Relaxed structures from a DFT study of these cases:
- off-center H on Si's site in NiSi (Pnma)
- interstitial H in NiSi (Pnma)
- off-center H on Ni's site in NiSi (Pnma)

They can include metastable forms and reference structures, such as a clean host or a free molecule. Learned potentials proposed many of the starting structures, and made any amorphous part.

A periodic cell (HNi96Si96), relaxed in r2SCAN:
193
Lattice="-10.2237 10.0283 0 10.2237 10.0283 0 0 -10.0283 -11.1466" pbc="T T T"
Si 0.914 -5.852 -10.681
Si -4.196 -2.507 -10.683
Si 0.915 -2.507 -10.683
Si 6.018 -2.511 -10.681
Si -9.307 0.828 -10.676
Si -4.196 0.836 -10.683
Si 0.915 0.836 -10.683
Si 6.018 0.84 -10.681
Si -4.198 4.176 -10.683
Si 0.914 4.18 -10.681
Si 6.025 4.181 -10.683
Si 0.916 7.529 -10.676
Ni -2.594 -4.178 -10.093
Ni 2.516 -4.18 -10.094
Ni -7.702 -0.836 -10.091
Ni -2.593 -0.836 -10.093
Ni 2.517 -0.836 -10.094
Ni 7.597 -0.836 -10.063
Ni -7.708 2.502 -10.096
Ni -2.594 2.507 -10.093
Ni 2.516 2.509 -10.094
Ni 7.625 2.506 -10.092
Ni -2.598 5.85 -10.092
Ni 2.516 5.855 -10.096
Ni -0.04 -7.527 -9.415
Ni -0.039 -4.179 -9.414
Ni -5.148 -0.836 -9.412
Ni -0.038 -0.836 -9.412
Ni 5.068 -0.836 -9.41
Ni -5.151 2.505 -9.414
Ni -0.039 2.507 -9.414
Ni 5.071 2.512 -9.413
Ni -5.153 5.845 -9.413
Ni -0.04 5.855 -9.415
Ni 5.072 5.852 -9.414
Ni -0.042 9.193 -9.391
Si -1.641 -5.851 -8.825
Si -1.641 -2.507 -8.824
Si 3.471 -2.509 -8.827
Si -6.752 0.835 -8.821
Si -1.641 0.836 -8.824
Si 3.471 0.838 -8.827
Si 8.574 0.84 -8.811
Si -6.756 4.174 -8.825
Si -1.641 4.179 -8.825
Si 3.467 4.183 -8.825
Si -1.649 7.517 -8.811
Si 3.472 7.522 -8.821
Si 1.643 -4.181 -7.898
Si -3.467 -0.836 -7.895
Si 1.644 -0.836 -7.898
Si -8.583 2.504 -7.897
Si -3.469 2.507 -7.898
Si 1.643 2.51 -7.898
Si 6.751 2.51 -7.896
Si -3.472 5.847 -7.896
Si 1.64 5.853 -7.897
Si 6.755 5.85 -7.898
Si -3.481 9.193 -7.877
Si 1.648 9.193 -7.889
Ni 0.039 -5.853 -7.308
Ni 0.041 -2.509 -7.308
Ni -5.07 0.835 -7.305
Ni 0.041 0.838 -7.308
Ni 5.149 0.843 -7.306
Ni -5.074 4.174 -7.31
Ni 0.039 4.181 -7.308
Ni 5.15 4.183 -7.31
Ni -5.074 7.514 -7.306
Ni 0.039 7.523 -7.304
Ni 5.153 7.522 -7.305
Ni 0.039 10.862 -7.304
Ni -2.516 -2.509 -6.626
Ni 2.6 -2.509 -6.631
Ni -2.516 0.838 -6.626
Ni 2.6 0.838 -6.631
Ni -7.631 4.174 -6.628
Ni -2.516 4.179 -6.629
Ni 2.593 4.183 -6.628
Ni 7.708 4.178 -6.629
Ni -2.519 7.517 -6.621
Ni 2.597 7.52 -6.624
Ni -2.519 10.869 -6.621
Ni 2.597 10.865 -6.624
Si -0.914 -4.181 -6.04
Si -0.916 -0.836 -6.049
Si 4.207 -0.836 -6.048
Si -6.026 2.505 -6.036
Si -0.914 2.51 -6.04
Si 4.197 2.514 -6.04
Si -6.027 5.843 -6.04
Si -0.913 5.851 -6.035
Si 4.198 5.852 -6.036
Si -0.917 9.193 -6.034
Si 4.2 9.193 -6.035
Si -0.913 12.535 -6.035
Si 0.921 -2.518 -5.121
Si -4.195 0.836 -5.109
Si 0.921 0.846 -5.121
Si -4.2 4.177 -5.116
Si 0.912 4.182 -5.11
Si 6.023 4.18 -5.116
Si -4.198 7.517 -5.108
Si 0.914 7.523 -5.109
Si 6.029 7.521 -5.109
Si -4.198 10.868 -5.108
Si 0.914 10.862 -5.109
Si 0.912 14.204 -5.11
Ni -2.584 -0.836 -4.517
Ni 2.528 -0.836 -4.537
Ni -2.599 2.523 -4.526
Ni 2.517 2.518 -4.524
Ni -7.707 5.839 -4.524
Ni -2.595 5.848 -4.519
Ni 7.625 5.834 -4.526
Ni 2.517 5.852 -4.519
Ni -2.596 9.193 -4.519
Ni 2.518 9.193 -4.519
Ni -2.595 12.537 -4.519
Ni 2.517 12.534 -4.519
Ni -0.015 -0.836 -3.85
Ni -5.152 2.506 -3.841
Ni -0.041 2.503 -3.84
Ni 5.077 2.517 -3.841
Ni -5.146 5.84 -3.841
Ni -0.039 5.852 -3.839
Ni 5.072 5.851 -3.841
Ni -5.148 9.193 -3.844
Ni -0.039 9.193 -3.839
Ni 5.075 9.193 -3.839
Ni -0.039 12.533 -3.839
Ni -0.041 15.882 -3.84
Si -1.668 0.863 -3.264
Si 3.492 0.86 -3.271
Si -6.732 7.497 -3.271
Si -1.642 7.522 -3.25
Si 8.556 7.494 -3.264
Si -1.642 10.863 -3.25
Si -6.754 4.173 -3.248
Si -1.639 4.182 -3.248
Si 3.47 4.184 -3.248
Si 3.471 7.522 -3.249
Si 3.471 10.863 -3.249
Si -1.639 14.203 -3.248
Si -8.442 9.193 -2.372
Si -3.476 2.513 -2.321
Si 1.641 2.51 -2.326
Si -3.468 5.85 -2.322
Si 6.748 5.844 -2.321
Si 1.641 5.851 -2.322
Si -3.47 9.193 -2.323
Si 1.642 9.193 -2.322
Si 6.76 9.193 -2.326
Si -3.468 12.536 -2.322
Si 1.641 12.534 -2.322
Si 1.641 15.876 -2.326
H -0.106 -0.836 -2.185
Ni 0.026 0.838 -1.729
Ni -5.074 4.18 -1.732
Ni 0.04 4.178 -1.732
Ni 5.15 4.177 -1.732
Ni -5.071 7.52 -1.734
Ni 0.039 7.522 -1.733
Ni 5.152 7.523 -1.733
Ni -5.071 10.865 -1.734
Ni 0.039 10.863 -1.733
Ni 5.152 10.862 -1.733
Ni 0.04 14.207 -1.732
Ni 0.026 17.548 -1.729
Ni -2.517 4.18 -1.052
Ni 2.594 4.178 -1.053
Ni -7.634 7.524 -1.061
Ni -2.515 7.521 -1.053
Ni 2.595 7.521 -1.053
Ni 7.705 7.521 -1.052
Ni -7.634 10.861 -1.061
Ni -2.515 10.864 -1.053
Ni 2.595 10.864 -1.053
Ni 7.705 10.864 -1.052
Ni -2.517 14.205 -1.052
Ni 2.594 14.208 -1.053
Si -0.919 2.513 -0.459
Si 4.196 5.849 -0.464
Si -6.026 5.852 -0.464
Si -0.913 5.851 -0.463
Si -6.019 9.193 -0.458
Si -0.913 9.193 -0.463
Si 4.197 9.193 -0.463
Si -6.026 12.533 -0.464
Si -0.913 12.535 -0.463
Si 4.196 12.536 -0.464
Si -0.919 15.872 -0.459
Si 9.27 9.193 -0.378

A periodic cell (HNi95Si96), relaxed in r2SCAN:
192
Lattice="-10.2237 10.0283 0 10.2237 10.0283 0 0 -10.0283 -11.1466" pbc="T T T"
Si 5.998 -2.497 -10.804
Si 0.92 -5.845 -10.68
Si -4.197 -2.508 -10.681
Si 0.895 -2.505 -10.676
Si -9.303 0.836 -10.684
Si -4.202 0.841 -10.685
Si 0.914 0.832 -10.684
Si 6.025 0.833 -10.664
Si -4.203 4.185 -10.669
Si 0.916 4.178 -10.686
Si 6.022 4.173 -10.687
Si 0.921 7.521 -10.679
Ni -2.599 -4.185 -10.094
Ni 2.521 -4.163 -10.103
Ni -7.702 -0.833 -10.093
Ni -2.601 -0.83 -10.093
Ni 2.509 -0.843 -10.09
Ni 7.631 -0.843 -10.1
Ni -7.701 2.511 -10.093
Ni -2.595 2.508 -10.092
Ni 2.517 2.502 -10.094
Ni 7.632 2.508 -10.091
Ni 2.52 5.847 -10.095
Ni -2.598 5.862 -10.105
Ni -0.034 -7.523 -9.412
Ni -0.041 -4.18 -9.412
Ni 5.074 -0.854 -9.409
Ni -5.15 -0.833 -9.414
Ni -0.045 -0.832 -9.41
Ni -5.152 2.503 -9.411
Ni -0.039 2.507 -9.414
Ni 5.072 2.51 -9.412
Ni 5.074 5.844 -9.417
Ni -5.15 5.88 -9.429
Ni -0.039 5.85 -9.414
Ni -0.035 9.193 -9.412
Si -1.638 -5.853 -8.825
Si -1.644 -2.508 -8.828
Si 3.462 -2.506 -8.806
Si -6.753 0.837 -8.823
Si -1.646 0.839 -8.822
Si 3.479 0.823 -8.835
Si 8.587 0.83 -8.827
Si -6.738 4.198 -8.845
Si -1.643 4.186 -8.831
Si 3.467 4.175 -8.828
Si -1.641 7.522 -8.825
Si 3.472 7.519 -8.827
Si 1.638 -4.174 -7.9
Si -3.47 -0.835 -7.895
Si 1.632 -0.84 -7.892
Si -8.573 2.509 -7.898
Si -3.471 2.514 -7.897
Si 1.644 2.503 -7.899
Si 6.754 2.497 -7.899
Si 1.641 5.848 -7.898
Si 6.754 5.842 -7.899
Si -3.476 5.861 -7.913
Si -3.469 9.184 -7.905
Si 1.646 9.19 -7.895
Ni 0.041 -5.853 -7.306
Ni 0.031 -2.508 -7.301
Ni -5.072 0.837 -7.307
Ni 0.035 0.839 -7.304
Ni 5.149 0.831 -7.303
Ni -5.075 4.182 -7.305
Ni 0.038 4.177 -7.308
Ni 5.152 4.168 -7.322
Ni -5.071 7.524 -7.304
Ni 0.042 7.522 -7.306
Ni 5.153 7.516 -7.31
Ni 0.045 10.863 -7.304
Ni -2.517 -2.512 -6.63
Ni 2.588 -2.508 -6.619
Ni -2.517 0.84 -6.628
Ni 2.591 0.826 -6.632
Ni -7.628 4.188 -6.635
Ni -2.52 4.191 -6.634
Ni 2.594 4.179 -6.63
Ni 7.716 4.169 -6.633
Ni -2.512 7.519 -6.625
Ni 2.601 7.514 -6.627
Ni -2.515 10.854 -6.631
Ni 2.598 10.862 -6.624
Si -0.922 -4.183 -6.031
Si -0.924 -0.834 -6.032
Si 4.198 -0.836 -6.033
Si -6.029 2.511 -6.04
Si -0.917 2.513 -6.036
Si 4.19 2.502 -6.043
Si 4.203 5.836 -6.047
Si -6.024 5.853 -6.035
Si -0.91 5.85 -6.034
Si -0.908 9.192 -6.031
Si 4.198 9.189 -6.048
Si -0.91 12.529 -6.034
Si 0.906 -2.508 -5.103
Si 0.909 0.832 -5.109
Si -4.197 0.853 -5.121
Si 6.034 4.148 -5.141
Si -4.198 4.182 -5.109
Si 0.926 4.185 -5.106
Si -4.196 7.522 -5.11
Si 0.92 7.522 -5.11
Si 6.021 7.496 -5.124
Si -4.198 10.867 -5.107
Si 0.927 10.857 -5.101
Si 0.915 14.211 -5.109
Ni -2.608 -0.844 -4.51
Ni 2.515 -0.837 -4.519
Ni -2.596 2.513 -4.518
Ni 2.513 2.499 -4.519
Ni -7.708 5.853 -4.519
Ni -2.594 5.853 -4.519
Ni 2.534 5.875 -4.504
Ni 7.613 5.855 -4.508
Ni -2.594 9.192 -4.518
Ni 2.542 9.159 -4.504
Ni -2.591 12.526 -4.519
Ni 2.517 12.539 -4.518
Ni 5.07 5.779 -3.871
Ni -0.05 -0.836 -3.835
Ni -5.156 2.509 -3.838
Ni -0.04 2.51 -3.84
Ni 5.068 2.521 -3.837
Ni -5.15 5.854 -3.838
Ni -0.028 5.853 -3.837
Ni -5.15 9.192 -3.838
Ni -0.032 9.19 -3.836
Ni 5.096 9.206 -3.844
Ni -0.038 12.538 -3.839
Ni -0.053 15.876 -3.834
Si 3.473 0.834 -3.251
Si -1.646 0.84 -3.247
Si -6.755 4.184 -3.25
Si -1.642 4.182 -3.249
Si 3.456 4.177 -3.245
Si -6.755 7.523 -3.248
Si -1.639 7.522 -3.247
Si 3.521 7.496 -3.166
Si 8.565 7.519 -3.239
Si -1.639 10.862 -3.247
Si 3.469 10.865 -3.247
Si -1.657 14.208 -3.239
H 5.068 8.148 -2.715
Si -3.487 2.502 -2.32
Si 1.642 2.508 -2.322
Si -3.467 5.849 -2.323
Si 1.634 5.84 -2.306
Si 6.727 5.856 -2.29
Si -8.585 9.196 -2.321
Si -3.468 9.196 -2.321
Si 1.654 9.193 -2.326
Si 6.776 9.203 -2.284
Si -3.486 12.548 -2.319
Si 1.642 12.534 -2.32
Si 1.639 15.876 -2.322
Ni 0.041 0.84 -1.733
Ni -5.074 4.182 -1.733
Ni 0.037 4.177 -1.731
Ni 5.139 4.244 -1.716
Ni -5.072 7.521 -1.732
Ni 0.041 7.525 -1.729
Ni 5.15 10.816 -1.713
Ni -5.073 10.865 -1.732
Ni 0.042 10.861 -1.734
Ni 0.04 14.204 -1.734
Ni 0.036 17.55 -1.73
Ni -2.521 4.169 -1.053
Ni -7.631 7.522 -1.054
Ni -2.516 7.521 -1.052
Ni 2.577 7.526 -1.055
Ni 7.725 7.522 -1.069
Ni -7.621 10.872 -1.054
Ni -2.523 10.875 -1.054
Ni 2.601 14.2 -1.053
Ni 2.597 4.173 -1.047
Ni 2.598 10.865 -1.05
Ni 7.71 10.89 -1.04
Ni -2.518 14.195 -1.043
Si -0.905 2.511 -0.456
Si -0.922 5.845 -0.465
Si -6.027 5.852 -0.465
Si 4.201 5.96 -0.51
Si 4.196 9.12 -0.457
Si -6.026 9.192 -0.465
Si -0.924 9.199 -0.464
Si 9.321 9.2 -0.459
Si -0.911 12.533 -0.462
Si 4.204 12.521 -0.467
Si -6.017 12.555 -0.469
Si -0.906 15.872 -0.463

A periodic cell (HNi95Si96), relaxed in r2SCAN:
192
Lattice="-10.2237 10.0283 0 10.2237 10.0283 0 0 -10.0283 -11.1466" pbc="T T T"
Si 5.985 -2.514 -10.803
Si 0.917 -5.842 -10.684
Si -4.2 -2.507 -10.681
Si 0.905 -2.508 -10.687
Si -9.306 0.837 -10.685
Si -4.199 0.837 -10.686
Si 0.913 0.829 -10.685
Si 6.046 0.844 -10.652
Si -4.188 4.174 -10.654
Si 0.918 4.177 -10.685
Si 6.024 4.177 -10.687
Si 0.919 7.521 -10.678
Ni -2.599 -4.178 -10.092
Ni 2.519 -4.163 -10.095
Ni 2.514 -0.85 -10.094
Ni 7.63 -0.851 -10.098
Ni -7.703 -0.836 -10.091
Ni -2.598 -0.836 -10.093
Ni -7.706 2.514 -10.095
Ni -2.592 2.504 -10.093
Ni 2.518 2.499 -10.096
Ni 7.636 2.515 -10.093
Ni 2.521 5.85 -10.092
Ni -2.595 5.865 -10.098
Ni -0.037 -7.518 -9.417
Ni -0.039 -4.174 -9.414
Ni 5.079 -0.855 -9.398
Ni -5.15 -0.831 -9.414
Ni -0.041 -0.839 -9.415
Ni -5.152 2.497 -9.412
Ni -0.039 2.505 -9.417
Ni 5.072 2.516 -9.412
Ni -0.036 5.848 -9.412
Ni 5.074 5.845 -9.414
Ni -5.147 5.864 -9.39
Ni -0.035 9.195 -9.412
Si -1.64 -5.846 -8.824
Si -1.647 -2.507 -8.818
Si 3.464 -2.507 -8.797
Si -6.76 0.839 -8.826
Si -1.641 0.834 -8.825
Si 3.481 0.825 -8.832
Si 8.585 0.831 -8.832
Si -6.741 4.189 -8.834
Si -1.639 4.184 -8.831
Si 3.464 4.175 -8.828
Si -1.637 7.521 -8.821
Si 3.475 7.521 -8.822
Si 1.635 -4.173 -7.893
Si -3.473 -0.833 -7.893
Si 1.634 -0.841 -7.892
Si -8.581 2.515 -7.9
Si -3.469 2.514 -7.9
Si 1.642 2.499 -7.901
Si 6.756 2.501 -7.902
Si 1.645 5.848 -7.893
Si 6.751 5.848 -7.892
Si -3.463 5.857 -7.899
Si -3.462 9.184 -7.9
Si 1.645 9.194 -7.892
Ni 0.038 -5.848 -7.305
Ni 0.03 -2.507 -7.299
Ni -5.072 0.849 -7.324
Ni 0.037 0.833 -7.305
Ni 5.151 0.833 -7.302
Ni -5.073 4.179 -7.299
Ni 0.04 4.174 -7.308
Ni 5.152 4.164 -7.324
Ni -5.067 7.521 -7.3
Ni 0.045 7.521 -7.305
Ni 5.15 7.521 -7.298
Ni 0.04 10.868 -7.308
Ni -2.531 -2.507 -6.619
Ni 2.59 -2.508 -6.616
Ni -2.511 0.843 -6.633
Ni 2.592 0.826 -6.631
Ni -7.631 4.188 -6.631
Ni -2.515 4.183 -6.631
Ni 2.592 4.169 -6.631
Ni 7.712 4.171 -6.632
Ni -2.51 7.521 -6.621
Ni 2.604 7.521 -6.623
Ni -2.516 10.86 -6.632
Ni 2.592 10.872 -6.629
Si 4.201 5.831 -6.056
Si 4.2 9.211 -6.055
Si -0.928 -4.178 -6.029
Si -0.928 -0.836 -6.029
Si 4.201 -0.837 -6.032
Si -6.031 2.512 -6.038
Si -0.913 2.508 -6.034
Si 4.193 2.501 -6.04
Si -0.91 5.849 -6.036
Si -6.023 5.85 -6.031
Si -0.912 9.194 -6.039
Si -0.913 12.535 -6.034
Si 0.906 -2.508 -5.101
Si 0.91 0.828 -5.108
Si -4.194 0.86 -5.138
Si -4.197 4.175 -5.106
Si 0.916 4.173 -5.108
Si 6.028 4.156 -5.137
Si -4.194 7.521 -5.106
Si 0.921 7.522 -5.109
Si 6.01 7.522 -5.082
Si -4.196 10.866 -5.107
Si 0.914 10.869 -5.107
Si 0.912 14.214 -5.108
Ni -2.609 -0.84 -4.51
Ni 2.516 -0.837 -4.519
Ni -2.592 2.51 -4.517
Ni 2.515 2.499 -4.517
Ni -2.593 5.846 -4.519
Ni 2.523 5.845 -4.525
Ni -7.708 5.85 -4.519
Ni 7.613 5.855 -4.51
Ni -2.594 9.195 -4.519
Ni 2.524 9.193 -4.518
Ni -2.594 12.535 -4.518
Ni 2.515 12.538 -4.515
Ni 5.076 5.801 -3.874
Ni 5.081 9.246 -3.878
Ni -0.053 -0.838 -3.833
Ni -5.153 2.499 -3.835
Ni -0.041 2.501 -3.837
Ni 5.071 2.513 -3.836
Ni -5.148 5.85 -3.837
Ni -0.037 5.852 -3.843
Ni -5.148 9.192 -3.837
Ni -0.045 9.193 -3.846
Ni -0.043 12.545 -3.837
Ni -0.053 15.879 -3.832
Si 3.581 7.517 -3.339
Si -1.644 10.868 -3.25
Si -1.658 0.828 -3.237
Si 3.472 0.833 -3.248
Si -6.752 4.18 -3.249
Si -1.639 4.177 -3.248
Si 3.47 4.177 -3.246
Si -6.754 7.521 -3.248
Si -1.643 7.52 -3.25
Si 8.556 7.521 -3.236
Si 3.471 10.86 -3.242
Si -1.661 14.216 -3.236
Si -3.479 2.496 -2.316
Si 1.641 2.51 -2.319
Si -3.468 5.848 -2.322
Si 1.649 5.85 -2.342
Si 6.705 5.879 -2.287
Si -8.585 9.194 -2.322
Si -3.468 9.195 -2.322
Si 1.627 9.203 -2.34
Si 6.711 9.171 -2.289
Si -3.482 12.549 -2.316
Si 1.641 12.532 -2.319
Si 1.639 15.876 -2.322
Ni 0.041 0.837 -1.734
Ni -5.072 4.179 -1.732
Ni 0.042 4.187 -1.734
Ni 5.147 4.228 -1.719
Ni -5.072 7.521 -1.732
Ni 0.049 7.521 -1.74
Ni 5.15 10.818 -1.718
Ni -5.072 10.864 -1.732
Ni 0.035 10.864 -1.735
Ni 0.039 14.206 -1.734
Ni 0.034 17.549 -1.73
H 4.024 7.76 -1.645
Ni -2.518 4.172 -1.054
Ni 2.596 4.187 -1.052
Ni -7.631 7.521 -1.053
Ni -2.518 7.522 -1.054
Ni 2.598 7.526 -1.079
Ni 7.721 7.522 -1.064
Ni -7.623 10.869 -1.053
Ni -2.52 10.871 -1.054
Ni 2.595 10.852 -1.051
Ni 2.601 14.201 -1.053
Ni 7.71 10.87 -1.044
Ni -2.52 14.206 -1.044
Si -0.907 2.511 -0.466
Si -6.027 5.851 -0.465
Si -0.92 5.851 -0.466
Si -6.027 9.192 -0.465
Si -0.92 9.193 -0.467
Si 9.319 9.197 -0.46
Si -0.913 12.537 -0.464
Si 4.203 12.521 -0.468
Si -6.021 12.551 -0.468
Si -0.906 15.874 -0.459
Si 4.234 5.855 -0.419
Si 4.232 9.208 -0.409

A periodic cell (HNi95Si96), relaxed in r2SCAN:
192
Lattice="-10.2237 10.0283 0 10.2237 10.0283 0 0 -10.0283 -11.1466" pbc="T T T"
Si 0.905 -5.849 -10.681
Si -4.198 -2.508 -10.68
Si 0.889 -2.507 -10.675
Si 6.086 -2.481 -10.676
Si -9.305 0.833 -10.686
Si -4.201 0.841 -10.686
Si 0.911 0.831 -10.682
Si 6.015 0.824 -10.687
Si -4.203 4.182 -10.68
Si 0.919 4.178 -10.686
Si 6.023 4.17 -10.682
Si 0.924 7.521 -10.678
Ni -2.603 -4.185 -10.09
Ni 2.503 -4.175 -10.097
Ni -7.699 -0.835 -10.091
Ni -2.604 -0.83 -10.091
Ni 2.516 -0.848 -10.087
Ni 7.631 -0.827 -10.1
Ni -7.707 2.507 -10.095
Ni -2.593 2.511 -10.094
Ni 2.519 2.501 -10.095
Ni 7.627 2.495 -10.094
Ni -2.584 5.835 -10.108
Ni 2.524 5.848 -10.091
Ni -5.155 5.903 -9.469
Ni -0.039 -7.526 -9.414
Ni -0.052 -4.182 -9.409
Ni -5.149 -0.831 -9.414
Ni -0.045 -0.834 -9.409
Ni 5.069 -0.832 -9.393
Ni -5.152 2.503 -9.416
Ni -0.036 2.507 -9.414
Ni 5.072 2.497 -9.417
Ni -0.031 5.85 -9.413
Ni 5.075 5.845 -9.414
Ni -0.035 9.191 -9.41
Si -1.646 -5.858 -8.824
Si -1.651 -2.507 -8.821
Si 3.458 -2.506 -8.809
Si -6.755 0.838 -8.825
Si -1.644 0.841 -8.824
Si 3.468 0.831 -8.82
Si 8.589 0.835 -8.816
Si -6.738 4.195 -8.849
Si -1.635 4.18 -8.823
Si 3.471 4.173 -8.828
Si -1.635 7.517 -8.827
Si 3.477 7.521 -8.819
Si 1.633 -4.178 -7.898
Si -3.472 -0.833 -7.891
Si 1.632 -0.838 -7.889
Si -8.578 2.51 -7.901
Si -3.473 2.517 -7.9
Si 1.644 2.508 -7.897
Si 6.753 2.497 -7.897
Si 6.75 5.846 -7.89
Si -3.482 5.858 -7.919
Si 1.649 5.852 -7.893
Si -3.465 9.189 -7.895
Si 1.648 9.191 -7.892
Ni 0.037 -5.853 -7.307
Ni 0.03 -2.51 -7.303
Ni -5.072 0.843 -7.316
Ni 0.037 0.843 -7.307
Ni 5.15 0.83 -7.302
Ni -5.077 4.185 -7.311
Ni 0.044 4.183 -7.305
Ni 5.151 4.167 -7.319
Ni -5.073 7.522 -7.307
Ni 0.045 7.521 -7.303
Ni 5.154 7.521 -7.295
Ni 0.046 10.861 -7.301
Ni -2.527 -2.508 -6.619
Ni 2.589 -2.51 -6.621
Ni -2.513 0.846 -6.632
Ni 2.591 0.832 -6.627
Ni -7.628 4.186 -6.638
Ni -2.52 4.195 -6.635
Ni 2.598 4.18 -6.627
Ni 7.71 4.169 -6.629
Ni -2.514 7.516 -6.63
Ni 2.607 7.52 -6.622
Ni -2.512 10.857 -6.624
Ni 2.597 10.867 -6.628
Si -0.925 -4.182 -6.034
Si -0.919 -0.833 -6.041
Si 4.196 -0.838 -6.034
Si -6.028 2.512 -6.042
Si -0.915 2.518 -6.038
Si 4.194 2.503 -6.039
Si 4.203 5.84 -6.038
Si -6.025 5.851 -6.036
Si -0.907 5.853 -6.029
Si -0.907 9.188 -6.029
Si 4.202 9.2 -6.037
Si -0.911 12.53 -6.034
Si 0.907 -2.509 -5.106
Si 0.909 0.834 -5.109
Si -4.196 0.85 -5.128
Si -4.199 4.181 -5.109
Si 0.93 4.191 -5.101
Si 6.027 4.16 -5.128
Si -4.196 7.521 -5.113
Si 0.926 7.52 -5.103
Si 6.015 7.516 -5.083
Si -4.198 10.866 -5.106
Si 0.931 10.853 -5.099
Si 0.915 14.21 -5.112
Ni -2.601 -0.837 -4.529
Ni 2.516 -0.838 -4.521
Ni -2.595 2.517 -4.523
Ni 2.514 2.505 -4.519
Ni -7.707 5.851 -4.521
Ni -2.594 5.852 -4.518
Ni 2.538 5.889 -4.494
Ni 7.618 5.85 -4.51
Ni -2.594 9.191 -4.519
Ni 2.536 9.152 -4.5
Ni -2.592 12.53 -4.518
Ni 2.517 12.537 -4.522
Ni 5.08 5.815 -3.856
Ni 5.077 9.216 -3.853
Ni -0.048 -0.836 -3.84
Ni -5.153 2.501 -3.84
Ni -0.043 2.51 -3.843
Ni 5.068 2.514 -3.838
Ni -5.149 5.854 -3.841
Ni -0.031 5.853 -3.832
Ni -5.148 9.19 -3.84
Ni -0.03 9.188 -3.834
Ni -0.04 12.537 -3.842
Ni -0.049 15.876 -3.838
Si -1.648 0.838 -3.251
Si 3.472 0.833 -3.254
Si -6.751 4.18 -3.253
Si 3.469 10.852 -3.256
Si -1.642 4.182 -3.248
Si 3.464 4.187 -3.25
Si -6.754 7.522 -3.25
Si -1.638 7.522 -3.245
Si 8.569 7.518 -3.246
Si -1.638 10.861 -3.248
Si -1.657 14.21 -3.239
Si 3.613 7.515 -3.127
Si -3.48 2.499 -2.322
Si 1.637 2.502 -2.331
Si -3.467 5.849 -2.322
Si 1.65 5.85 -2.314
Si 6.728 5.877 -2.288
Si -8.583 9.196 -2.324
Si -3.467 9.194 -2.322
Si 1.656 9.185 -2.321
Si 6.766 9.197 -2.342
Si -3.483 12.546 -2.32
Si 1.639 12.54 -2.331
Si 1.642 15.875 -2.325
Ni 0.043 0.838 -1.739
Ni -5.072 4.183 -1.735
Ni 0.036 4.179 -1.733
Ni 5.146 4.228 -1.728
Ni -5.072 7.521 -1.732
Ni 0.042 7.521 -1.727
Ni 5.15 10.829 -1.733
Ni -5.073 10.862 -1.734
Ni 0.041 10.86 -1.734
Ni 0.042 14.204 -1.737
Ni 0.043 17.551 -1.733
Ni -2.522 4.168 -1.052
Ni -7.629 7.521 -1.055
Ni -2.517 7.521 -1.051
Ni 7.746 7.531 -1.068
Ni -7.62 10.872 -1.055
Ni -2.523 10.874 -1.054
Ni 2.584 10.885 -1.057
Ni 7.709 10.867 -1.051
Ni 2.602 14.199 -1.055
Ni 2.58 4.153 -1.048
Ni 2.575 7.517 -1.043
Ni -2.513 14.198 -1.047
H 5.249 8.072 -0.868
Si -0.913 2.504 -0.463
Si -0.924 5.844 -0.463
Si -6.026 5.851 -0.465
Si 4.142 5.874 -0.516
Si -6.026 9.191 -0.466
Si -0.925 9.199 -0.463
Si 4.162 9.194 -0.47
Si 9.33 9.201 -0.459
Si -6.018 12.549 -0.47
Si -0.909 12.533 -0.464
Si 4.206 12.526 -0.472
Si -0.896 15.873 -0.466
